Relaxed structures: Fm-3m Rh2P(111) on Ccce AuSn4(001)

3 cells of Rh2P(111) on 1 of AuSn4(001), with [11-2] along [100]; the film is strained by +1.2% and −3.0% in the plane and +1.4% along its normal. The learned potential PET-MAD placed the film on the substrate, for up to three pairs of terminations. DFT then relaxed up to 6 Å on each side of the interface, with the rest of the substrate held and the rest of the film rigid, and the same atoms of each slab alone.

The interface (4 Au, 12 P, 24 Rh and 16 Sn atoms), relaxed in r2SCAN+rVV10:
56
Lattice="6.5326 0 0 3.2663 5.9015 0 0 0 38.4" pbc="T T F"
Sn 5.284 1.385 6.904
Sn 4.532 4.513 6.913
Au 3.271 0.008 8.125
Sn 1.023 1.556 8.82
Sn 8.782 4.354 8.819
Sn 4.442 1.577 10.088
Sn 5.359 4.329 10.08
Au 0 0.001 11.103
Sn 2.198 1.545 12.171
Sn 7.601 4.356 12.171
Sn 5.464 1.545 13.268
Sn 4.335 4.356 13.268
Au 3.247 0.015 14.223
Sn 8.697 4.457 15.285
Sn 1.216 1.555 15.484
Sn 5.855 4.532 16.669
Au 3.317 5.721 17.444
Sn 3.552 2.918 17.764
Sn 4.096 0.063 18.675
Sn 7.232 2.178 18.663
Rh 6.266 0.136 20.289
Rh 3.035 2.097 20.263
Rh 6.295 4.056 20.319
P 1.897 0.118 21.187
P 5.186 2.079 21.209
P 8.443 4.063 21.212
Rh 7.378 2.083 21.948
Rh 4.094 4.053 21.942
Rh 4.077 0.129 21.951
Rh 1.871 0.118 23.567
Rh 5.147 2.085 23.564
Rh 8.405 4.055 23.566
P 4.045 0.12 24.376
P 7.316 2.086 24.38
P 4.048 4.053 24.37
Rh 6.219 0.117 25.18
Rh 2.955 2.087 25.178
Rh 6.219 4.053 25.18
Rh 3.999 0.116 26.78
Rh 7.265 2.083 26.78
Rh 3.999 4.051 26.78
P 6.17 0.119 27.578
P 2.904 2.086 27.578
P 6.17 4.053 27.578
Rh 1.811 0.116 28.383
Rh 5.078 2.083 28.383
Rh 8.344 4.051 28.383
Rh 6.116 0.116 29.958
Rh 2.85 2.083 29.958
Rh 6.116 4.051 29.958
P 1.753 0.116 30.783
P 5.02 2.083 30.783
P 8.286 4.05 30.783
Rh 3.926 0.116 31.529
Rh 7.192 2.083 31.529
Rh 3.926 4.05 31.529

The strained slab of Fm-3m Rh2P(111) alone (12 P and 24 Rh atoms), relaxed in r2SCAN+rVV10:
36
Lattice="6.5326 0 0 3.2663 5.9015 0 0 0 25.6" pbc="T T F"
Rh 6.305 0.098 7.237
Rh 3.039 2.065 7.237
Rh 6.306 4.032 7.237
P 1.945 0.094 7.984
P 5.211 2.061 7.985
P 8.478 4.028 7.985
Rh 4.117 0.096 8.801
Rh 7.383 2.063 8.801
Rh 4.117 4.03 8.8
Rh 1.892 0.102 10.386
Rh 5.158 2.07 10.385
Rh 8.425 4.037 10.386
P 4.063 0.102 11.192
P 7.33 2.069 11.192
P 4.063 4.037 11.192
Rh 6.235 0.102 11.996
Rh 2.969 2.069 11.996
Rh 6.235 4.036 11.996
Rh 4.015 0.097 13.594
Rh 7.281 2.064 13.594
Rh 4.015 4.031 13.594
P 6.186 0.099 14.392
P 2.92 2.066 14.392
P 6.186 4.033 14.392
Rh 1.828 0.097 15.197
Rh 5.094 2.064 15.197
Rh 8.36 4.031 15.197
Rh 6.133 0.097 16.771
Rh 2.866 2.064 16.771
Rh 6.133 4.031 16.771
P 1.77 0.096 17.596
P 5.036 2.063 17.596
P 8.302 4.03 17.596
Rh 3.942 0.096 18.343
Rh 7.209 2.063 18.343
Rh 3.942 4.03 18.343
